Relaxed structures: Fm-3m Ir(110) on P4/mmm MnIr(110)

4 cells of Ir(110) on 3 of MnIr(110), with [001] along [1-10]; the film is strained by +0.7% and −0.4% in the plane and +0.1% along its normal. The learned potential PET-MAD placed the film on the substrate, for up to three pairs of terminations. DFT then relaxed up to 6 Å on each side of the interface, with the rest of the substrate held and the rest of the film rigid, and the same atoms of each slab alone.

The interface (Ir54Mn18), relaxed in r2SCAN+rVV10:
72
Lattice="0 3.8584 0 -10.7946 0 0 0 0 35.84" pbc="T T F"
Ir -8.995 0 6.724
Ir -5.397 0 6.724
Ir -1.799 0 6.724
Mn -7.196 1.929 6.724
Mn -3.598 1.929 6.724
Mn 0 1.929 6.724
Mn -7.196 0 8.653
Mn -3.598 0 8.653
Mn 0 0 8.653
Ir -8.995 1.929 8.653
Ir -5.397 1.929 8.653
Ir -1.799 1.929 8.653
Ir -8.995 0 10.582
Ir -5.397 0 10.582
Ir -1.799 0 10.582
Mn -7.196 1.929 10.582
Mn -3.598 1.929 10.582
Mn 0 1.929 10.582
Mn -7.193 0 12.475
Mn -3.592 0 12.525
Mn -0.014 0 12.496
Ir -8.998 1.929 12.51
Ir -5.402 1.929 12.528
Ir -1.794 1.929 12.543
Ir -8.991 0 14.371
Ir -5.433 0 14.432
Ir -1.778 0 14.488
Mn -7.198 1.929 14.469
Mn -3.6 1.929 14.498
Mn -0.003 1.929 14.493
Mn -3.642 3.858 16.134
Mn -10.696 0 16.245
Mn -7.259 0 16.246
Ir -8.973 1.93 16.383
Ir -5.46 1.929 16.526
Ir -1.79 1.929 16.59
Ir -8.905 0.002 18.269
Ir -6.099 0.002 18.35
Ir -3.454 0.004 18.407
Ir -0.859 0.003 18.393
Ir -10.219 1.932 19.618
Ir -7.538 1.932 19.608
Ir -4.829 1.932 19.614
Ir -2.133 1.932 19.637
Ir -8.877 0.002 20.954
Ir -6.188 0.003 20.995
Ir -0.776 0.003 21.023
Ir -3.483 0.003 21.052
Ir -10.22 1.932 22.335
Ir -7.534 1.932 22.329
Ir -4.839 1.932 22.345
Ir -2.129 1.932 22.352
Ir -8.88 0.003 23.713
Ir -6.181 0.003 23.713
Ir -3.482 0.003 23.713
Ir -0.784 0.003 23.713
Ir -10.229 1.931 25.031
Ir -7.53 1.931 25.031
Ir -4.831 1.931 25.031
Ir -2.133 1.931 25.031
Ir -8.878 0.003 26.409
Ir -6.179 0.003 26.409
Ir -3.481 0.003 26.409
Ir -0.782 0.003 26.409
Ir -10.225 1.931 27.808
Ir -7.526 1.931 27.808
Ir -4.828 1.931 27.808
Ir -2.129 1.931 27.808
Ir -8.875 0.001 29.001
Ir -6.176 0.001 29.001
Ir -3.478 0.001 29.001
Ir -0.779 0.001 29.001

The strained slab of Fm-3m Ir(110) alone (Ir36), relaxed in r2SCAN+rVV10:
36
Lattice="0 3.8584 0 -10.7946 0 0 0 0 24" pbc="T T F"
Ir -8.923 0.005 6.722
Ir -6.225 0.005 6.722
Ir -3.526 0.005 6.722
Ir -0.827 0.005 6.722
Ir -10.273 1.934 7.906
Ir -7.574 1.934 7.906
Ir -4.875 1.934 7.906
Ir -2.177 1.934 7.906
Ir -8.923 0.005 9.32
Ir -6.225 0.005 9.32
Ir -3.526 0.005 9.32
Ir -0.827 0.005 9.32
Ir -10.273 1.934 10.654
Ir -7.574 1.934 10.654
Ir -4.875 1.934 10.654
Ir -2.176 1.934 10.654
Ir -8.923 0.005 12.007
Ir -6.224 0.005 12.007
Ir -3.526 0.005 12.007
Ir -0.827 0.005 12.007
Ir -10.272 1.934 13.325
Ir -7.574 1.934 13.325
Ir -4.875 1.934 13.325
Ir -2.176 1.934 13.325
Ir -8.922 0.005 14.702
Ir -6.223 0.005 14.702
Ir -3.525 0.005 14.702
Ir -0.826 0.005 14.702
Ir -10.269 1.934 16.102
Ir -7.57 1.934 16.102
Ir -4.871 1.934 16.102
Ir -2.173 1.934 16.102
Ir -8.919 0.004 17.295
Ir -6.22 0.004 17.295
Ir -3.521 0.004 17.295
Ir -0.823 0.004 17.295
